Relaxed structures: Pm-3m VRh3(100) on Ima2 Ba2In2O5(100)

5 cells of VRh3(100) on 2 of Ba2In2O5(100), with [02-1] along [01-1]; the film is strained by +2.5% and +0.0% in the plane and −1.0% along its normal. The learned potential PET-MAD placed the film on the substrate, for up to three pairs of terminations. DFT then relaxed up to 6 Å on each side of the interface, with the rest of the substrate held and the rest of the film rigid, and the same atoms of each slab alone.

The interface (24 Ba, 24 In, 60 O, 60 Rh and 20 V atoms), relaxed in r2SCAN+rVV10:
188
Lattice="5.9602 6.109 0 -5.9602 6.109 0 0 0 53.76" pbc="T T F"
O -2.957 3.656 6.656
O 3.003 3.656 6.656
In -2.992 5.389 7.357
In 2.968 5.389 7.357
O -3.029 6.492 8.944
O 2.931 6.492 8.944
O -0.178 2.768 9.426
O -0.178 8.877 9.426
Ba -2.915 9.036 9.636
Ba 3.046 9.036 9.636
Ba -0.02 0.22 9.755
Ba -0.02 6.329 9.755
O -4.45 4.612 11.395
O 1.511 4.612 11.395
O -1.506 4.67 11.439
O 4.454 4.67 11.439
In -0.019 3.1 11.474
In -0.019 9.209 11.474
O 1.485 1.521 11.668
In -3.006 6.112 11.704
In 2.954 6.112 11.704
O -1.536 7.619 11.722
O 1.485 7.63 11.668
O 4.424 7.619 11.722
Ba -2.981 3.143 13.393
Ba 2.98 3.143 13.393
Ba 0 6.021 13.393
Ba 0 12.13 13.393
O -0.159 3.382 13.857
O -3.139 5.782 13.857
O 2.821 5.782 13.857
O -0.159 9.491 13.857
O -0.776 0.802 15.748
In 0.152 2.676 15.748
In -2.828 6.488 15.748
In 3.132 6.488 15.748
O -0.776 6.911 15.748
O -3.756 8.362 15.748
O 2.204 8.362 15.748
In 0.152 8.785 15.748
O -0.159 3.382 17.638
O -3.139 5.782 17.638
O 2.821 5.782 17.638
O -0.159 9.491 17.638
Ba -2.981 3.143 18.102
Ba 2.98 3.143 18.102
Ba 0 6.021 18.102
Ba 0 12.13 18.102
O 1.484 1.553 19.786
O -1.497 7.61 19.786
O 4.464 7.61 19.786
O 1.483 7.662 19.786
In -0.029 3.054 19.92
In -3.009 6.109 19.92
In 2.951 6.109 19.92
In -0.029 9.164 19.92
O -1.497 4.608 20.055
O 1.484 4.556 20.055
O 4.464 4.608 20.055
O 1.484 10.665 20.055
Ba -0.001 0.088 21.738
Ba 0 6.197 21.738
Ba -2.981 9.075 21.738
Ba 2.98 9.075 21.738
O -0.159 2.727 22.203
O -3.139 6.436 22.203
O 2.821 6.436 22.203
O -0.159 8.836 22.203
In 0.152 3.433 24.093
O -3.756 3.856 24.093
O 2.204 3.856 24.093
O -0.776 5.307 24.093
In -2.828 5.73 24.093
In 3.132 5.73 24.093
In 0.152 9.543 24.093
O -0.776 11.416 24.093
O -0.159 2.727 25.983
O -3.139 6.436 25.983
O 2.821 6.436 25.983
O -0.159 8.836 25.983
Ba -0.001 0.088 26.448
Ba 0 6.197 26.448
Ba -2.981 9.075 26.448
Ba 2.98 9.075 26.448
O -1.536 4.598 28.086
O 1.478 4.593 28.056
In -0.027 3.061 28.25
In -2.998 6.105 28.221
In -0.028 9.162 28.167
O 1.446 10.669 28.18
In 2.939 6.091 28.251
O -4.458 7.637 28.32
O 4.434 7.586 28.328
O -1.49 10.672 28.291
O -1.482 7.652 28.477
O 1.464 7.692 28.477
Ba -0.002 0.096 30.125
Ba 2.788 3.006 30.235
Ba -2.914 3.067 30.153
Ba -0.051 5.913 30.18
O 0.011 3.2 30.355
O -3.025 5.939 30.401
O 2.85 5.896 30.448
O 0.479 9.91 31.299
In -3.086 5.803 32.386
In 2.969 6.008 32.43
O -1.969 7.85 32.571
O 0.59 6.315 32.809
Rh 0.485 10.291 33.118
Rh -1.102 4.87 33.999
Rh 2.358 4.052 34.246
Rh -4.867 6.648 34.171
Rh 3.697 7.9 34.181
V -2.465 8.002 34.158
V 0.081 2.802 34.31
V -3.5 3.992 34.438
V 4.776 5.342 34.42
V 1.031 6.588 34.435
Rh -2.947 5.937 35.948
Rh 2.951 5.976 36.028
Rh -0.625 7.171 35.977
Rh 1.77 8.404 36.023
Rh -1.76 9.577 36.01
Rh 0.591 10.801 35.952
Rh -0.612 1.016 36.122
Rh 1.771 2.252 36.128
Rh 0.594 4.72 36.083
Rh -1.732 3.486 36.15
Rh 2.408 4.122 37.916
Rh -1.208 5.372 37.91
Rh -4.742 6.491 37.906
V 1.19 6.533 37.935
Rh 3.559 7.768 37.934
Rh -0.011 8.991 37.881
V 0.007 2.871 37.984
V -3.558 4.117 37.95
V 4.755 5.332 37.955
V -2.399 7.764 37.98
Rh -0.596 1.048 39.771
Rh 1.788 2.27 39.771
Rh -1.788 3.491 39.771
Rh 0.596 4.713 39.771
Rh -2.98 5.935 39.771
Rh 2.98 5.935 39.771
Rh -0.596 7.157 39.771
Rh 1.788 8.379 39.771
Rh -1.788 9.601 39.771
Rh 0.596 10.822 39.771
V 0 2.88 41.637
V -3.576 4.102 41.637
Rh 2.384 4.102 41.637
Rh -1.192 5.324 41.637
V 4.768 5.324 41.637
Rh -4.768 6.546 41.637
V 1.192 6.546 41.637
V -2.384 7.768 41.637
Rh 3.576 7.768 41.637
Rh 0 8.989 41.637
Rh 1.787 2.27 43.449
Rh -1.789 3.491 43.449
Rh 2.979 5.935 43.449
Rh -0.597 7.157 43.449
Rh 0.595 10.822 43.449
Rh -0.597 1.047 43.455
Rh 0.595 4.712 43.455
Rh -2.981 5.934 43.455
Rh 1.787 8.377 43.455
Rh -1.789 9.599 43.455
Rh 2.382 4.102 45.316
Rh -1.194 5.324 45.316
Rh -4.77 6.546 45.316
Rh 3.574 7.768 45.316
Rh -0.002 8.989 45.316
V 0.007 2.882 45.414
V -3.569 4.104 45.414
V 4.775 5.326 45.414
V 1.199 6.547 45.414
V -2.377 7.769 45.414
Rh -0.593 1.05 47.075
Rh 1.792 2.268 47.057
Rh -1.784 3.49 47.057
Rh 0.599 4.716 47.075
Rh -2.977 5.938 47.075
Rh 2.984 5.933 47.057
Rh -0.592 7.155 47.057
Rh 1.791 8.381 47.075
Rh -1.785 9.603 47.075
Rh 0.6 10.821 47.057

The strained slab of Pm-3m VRh3(100) alone (60 Rh and 20 V atoms), relaxed in r2SCAN+rVV10:
80
Lattice="5.9602 6.109 0 -5.9602 6.109 0 0 0 25.92" pbc="T T F"
Rh 2.356 3.952 6.501
Rh -1.207 5.184 6.503
Rh -4.799 6.408 6.504
Rh 3.568 7.617 6.499
Rh -0.033 8.836 6.499
V -0.013 2.921 6.749
V 4.756 5.372 6.748
V -2.396 7.813 6.749
V -3.589 4.149 6.751
V 1.173 6.588 6.75
Rh -2.99 5.903 8.348
Rh 1.779 8.348 8.342
Rh -0.606 1.016 8.36
Rh 1.766 2.215 8.368
Rh -1.811 3.439 8.361
Rh 0.586 4.679 8.355
Rh 2.956 5.881 8.363
Rh -0.618 7.102 8.37
Rh -1.799 9.569 8.353
Rh 0.573 10.768 8.361
V -0.017 2.854 10.332
V -3.594 4.075 10.331
Rh 2.37 4.063 10.266
Rh -1.209 5.284 10.265
V 4.75 5.298 10.332
Rh -4.782 6.506 10.266
V 1.175 6.519 10.331
V -2.402 7.742 10.333
Rh 3.558 7.729 10.264
Rh -0.014 8.951 10.264
Rh -0.613 1.009 12.116
Rh 1.771 2.231 12.116
Rh -1.805 3.452 12.116
Rh 0.579 4.674 12.116
Rh -2.997 5.896 12.116
Rh 2.963 5.896 12.116
Rh -0.613 7.118 12.116
Rh 1.771 8.34 12.116
Rh -1.805 9.562 12.116
Rh 0.579 10.783 12.116
V -0.017 2.841 13.982
V -3.593 4.063 13.982
Rh 2.367 4.063 13.982
Rh -1.209 5.285 13.982
V 4.752 5.285 13.982
Rh -4.785 6.507 13.982
V 1.175 6.507 13.982
V -2.401 7.729 13.982
Rh 3.559 7.729 13.982
Rh -0.017 8.95 13.982
Rh -0.614 1.008 15.8
Rh 1.77 2.231 15.793
Rh -1.806 3.452 15.793
Rh 0.578 4.673 15.8
Rh -2.998 5.895 15.8
Rh 2.962 5.896 15.793
Rh -0.614 7.118 15.793
Rh 1.77 8.338 15.8
Rh -1.806 9.56 15.8
Rh 0.578 10.783 15.793
Rh 2.365 4.063 17.661
Rh -1.211 5.285 17.661
Rh -4.787 6.507 17.661
Rh 3.557 7.729 17.661
Rh -0.019 8.95 17.661
V -0.01 2.843 17.759
V -3.586 4.065 17.759
V 4.758 5.287 17.759
V 1.182 6.508 17.759
V -2.394 7.73 17.759
Rh -0.61 1.011 19.419
Rh 1.775 2.229 19.402
Rh -1.801 3.451 19.402
Rh 0.582 4.677 19.419
Rh -2.994 5.899 19.419
Rh 2.967 5.894 19.402
Rh -0.609 7.116 19.402
Rh 1.774 8.342 19.419
Rh -1.802 9.564 19.419
Rh 0.583 10.782 19.402

The interface (24 Ba, 24 In, 60 O, 60 Rh and 20 V atoms), relaxed in r2SCAN+rVV10:
188
Lattice="5.9602 6.109 0 -5.9602 6.109 0 0 0 53.76" pbc="T T F"
O -2.957 3.656 6.59
O 3.003 3.656 6.59
In -2.992 5.389 7.292
In 2.968 5.389 7.292
O -3.029 6.492 8.879
O 2.931 6.492 8.879
O -0.178 2.768 9.361
O -0.178 8.877 9.361
Ba -2.915 9.036 9.57
Ba 3.046 9.036 9.57
Ba -0.02 0.22 9.69
Ba -0.02 6.329 9.69
O -4.45 4.612 11.33
O 1.511 4.612 11.33
In -0.019 3.1 11.409
O -1.506 4.67 11.373
O 4.454 4.67 11.373
In -0.019 9.209 11.409
O 1.485 1.521 11.603
In -3.006 6.112 11.638
In 2.954 6.112 11.638
O 1.485 7.63 11.603
O -1.536 7.619 11.656
O 4.424 7.619 11.656
Ba -2.981 3.143 13.327
Ba 2.98 3.143 13.327
Ba 0 6.021 13.327
Ba 0 12.13 13.327
O -0.159 3.382 13.792
O -3.139 5.782 13.792
O 2.821 5.782 13.792
O -0.159 9.491 13.792
O -0.776 0.802 15.682
In 0.152 2.676 15.682
In -2.828 6.488 15.682
In 3.132 6.488 15.682
O -0.776 6.911 15.682
O -3.756 8.362 15.682
O 2.204 8.362 15.682
In 0.152 8.785 15.682
O -0.159 3.382 17.572
O -3.139 5.782 17.572
O 2.821 5.782 17.572
O -0.159 9.491 17.572
Ba -2.981 3.143 18.037
Ba 2.98 3.143 18.037
Ba 0 6.021 18.037
Ba 0 12.13 18.037
O 1.484 1.553 19.72
O -1.497 7.61 19.72
O 4.464 7.61 19.72
O 1.483 7.662 19.72
In -0.029 3.054 19.855
In -3.009 6.109 19.855
In 2.951 6.109 19.855
In -0.029 9.164 19.855
O -1.497 4.608 19.989
O 1.484 4.556 19.989
O 4.464 4.608 19.989
O 1.484 10.665 19.989
Ba -0.001 0.088 21.673
Ba 0 6.197 21.673
Ba -2.981 9.075 21.673
Ba 2.98 9.075 21.673
O -0.159 2.727 22.137
O -3.139 6.436 22.137
O 2.821 6.436 22.137
O -0.159 8.836 22.137
In 0.152 3.433 24.027
O -3.756 3.856 24.027
O 2.204 3.856 24.027
O -0.776 5.307 24.027
In -2.828 5.73 24.027
In 3.132 5.73 24.027
In 0.152 9.543 24.027
O -0.776 11.416 24.027
O -0.159 2.727 25.918
O -3.139 6.436 25.918
O 2.821 6.436 25.918
O -0.159 8.836 25.918
Ba -0.001 0.088 26.382
Ba 0 6.197 26.382
Ba -2.981 9.075 26.382
Ba 2.98 9.075 26.382
O 4.43 4.586 28.047
O -1.516 4.585 28.088
O 1.466 4.573 28.132
In -3.003 6.102 28.133
In 2.953 6.097 28.122
O 1.484 10.695 28.074
In -0.014 9.15 28.227
In -0.027 3.034 28.322
O -1.492 7.577 28.314
O 1.503 7.635 28.327
O 4.465 7.579 28.333
O -4.46 7.644 28.369
Ba -0.031 5.956 30.046
Ba -0.011 12.082 30.034
Ba -2.838 9.174 30.107
Ba 2.92 9.175 30.111
O -0.097 9.447 30.323
O -3.004 5.921 30.407
O 2.962 5.906 30.385
O -0.201 3.33 30.461
In 2.981 6.091 32.325
In -2.999 6.09 32.37
O 1.925 8.685 32.993
O -1.967 9.636 33.001
Rh -0.016 3.036 34.168
Rh -3.591 4.195 34.213
Rh 2.398 4.221 34.183
Rh 4.771 5.437 34.213
Rh -1.161 5.49 34.213
Rh -4.828 6.69 34.212
Rh 1.162 6.723 34.214
Rh -2.391 7.985 34.199
Rh 3.526 7.952 34.168
Rh -0.004 9.138 34.197
V 1.705 2.388 35.874
V -1.732 3.676 35.877
Rh -2.993 6.091 35.943
V 2.967 6.088 35.852
V -0.639 7.304 35.904
V 0.611 10.98 35.905
Rh -0.656 1.214 35.959
Rh 0.623 4.851 35.966
Rh 1.742 8.521 36.026
Rh -1.766 9.752 36.025
Rh -0.013 3.031 37.847
Rh -1.219 5.48 37.836
Rh 4.753 5.489 37.847
Rh -4.77 6.694 37.833
Rh 1.18 6.685 37.849
Rh -3.589 4.246 37.857
Rh 2.368 4.257 37.861
Rh -2.398 7.927 37.859
Rh 3.566 7.916 37.861
Rh -0.014 9.141 37.868
Rh -0.61 1.199 39.671
V 1.774 2.421 39.671
V -1.802 3.643 39.671
Rh 0.582 4.865 39.671
Rh -2.994 6.086 39.671
V 2.966 6.087 39.671
V -0.61 7.308 39.671
Rh 1.774 8.53 39.671
Rh -1.802 9.752 39.671
V 0.582 10.974 39.671
Rh -0.014 3.032 41.537
Rh -3.59 4.254 41.537
Rh 2.37 4.254 41.537
Rh -1.206 5.476 41.537
Rh 4.754 5.476 41.537
Rh -4.782 6.697 41.537
Rh 1.178 6.697 41.537
Rh -2.398 7.919 41.537
Rh 3.562 7.919 41.537
Rh -0.014 9.141 41.537
V 1.773 2.422 43.318
V -1.803 3.644 43.318
V 2.965 6.088 43.318
V -0.611 7.309 43.318
V 0.581 10.975 43.318
Rh -0.609 1.199 43.395
Rh 0.583 4.864 43.395
Rh -2.993 6.086 43.395
Rh 1.775 8.53 43.395
Rh -1.801 9.752 43.395
Rh -0.016 3.031 45.276
Rh -3.592 4.253 45.276
Rh 2.369 4.251 45.284
Rh -1.207 5.473 45.284
Rh 4.753 5.475 45.276
Rh -4.784 6.695 45.284
Rh 1.176 6.697 45.276
Rh -2.4 7.918 45.276
Rh 3.561 7.917 45.284
Rh -0.015 9.139 45.284
V 1.776 2.424 46.926
V -1.8 3.645 46.926
V 2.968 6.089 46.926
V -0.608 7.311 46.926
V 0.584 10.976 46.926
Rh -0.611 1.194 47.146
Rh 0.581 4.86 47.146
Rh -2.995 6.082 47.146
Rh 1.773 8.525 47.146
Rh -1.803 9.747 47.146

The strained slab of Pm-3m VRh3(100) alone (60 Rh and 20 V atoms), relaxed in r2SCAN+rVV10:
80
Lattice="5.9602 6.109 0 -5.9602 6.109 0 0 0 25.92" pbc="T T F"
Rh -0.005 3.033 6.49
Rh -3.581 4.255 6.49
Rh 2.379 4.255 6.479
Rh -1.197 5.476 6.479
Rh 4.764 5.476 6.49
Rh -4.773 6.698 6.479
Rh 1.187 6.698 6.49
Rh -2.389 7.92 6.49
Rh 3.571 7.92 6.479
Rh -0.005 9.142 6.479
V 1.784 2.421 8.107
V -1.792 3.643 8.107
V 2.976 6.087 8.107
V -0.6 7.309 8.107
V 0.592 10.974 8.107
Rh -0.601 1.201 8.263
Rh 0.591 4.866 8.263
Rh -2.985 6.088 8.263
Rh 1.783 8.532 8.263
Rh -1.793 9.753 8.263
Rh -0.005 3.033 10.119
Rh -3.581 4.255 10.119
Rh 2.379 4.255 10.117
Rh -1.197 5.477 10.117
Rh 4.763 5.477 10.119
Rh -4.773 6.699 10.117
Rh 1.187 6.699 10.119
Rh -2.389 7.921 10.119
Rh 3.571 7.921 10.117
Rh -0.005 9.143 10.117
Rh -0.601 1.2 11.94
V 1.783 2.422 11.94
V -1.793 3.644 11.94
Rh 0.591 4.866 11.94
Rh -2.985 6.088 11.94
V 2.975 6.088 11.94
V -0.601 7.31 11.94
Rh 1.783 8.531 11.94
Rh -1.793 9.753 11.94
V 0.591 10.975 11.94
Rh -0.005 3.033 13.806
Rh -3.581 4.255 13.806
Rh 2.379 4.255 13.806
Rh -1.197 5.477 13.806
Rh 4.763 5.477 13.806
Rh -4.773 6.699 13.806
Rh 1.187 6.699 13.806
Rh -2.389 7.92 13.806
Rh 3.571 7.92 13.806
Rh -0.005 9.142 13.806
V 1.782 2.423 15.588
V -1.794 3.645 15.588
V 2.974 6.089 15.588
V -0.602 7.311 15.588
V 0.59 10.976 15.588
Rh -0.6 1.2 15.664
Rh 0.592 4.866 15.664
Rh -2.985 6.088 15.664
Rh 1.784 8.531 15.664
Rh -1.792 9.753 15.664
Rh -0.007 3.032 17.545
Rh -3.583 4.254 17.545
Rh 4.761 5.476 17.545
Rh 1.185 6.698 17.545
Rh -2.391 7.92 17.545
Rh 2.378 4.253 17.553
Rh -1.198 5.474 17.553
Rh -4.775 6.696 17.553
Rh 3.57 7.918 17.553
Rh -0.007 9.14 17.553
V 1.785 2.425 19.195
V -1.791 3.647 19.195
V 2.977 6.09 19.195
V -0.599 7.312 19.195
V 0.593 10.978 19.195
Rh -0.602 1.196 19.415
Rh 0.59 4.861 19.415
Rh -2.986 6.083 19.415
Rh 1.782 8.526 19.415
Rh -1.794 9.748 19.415
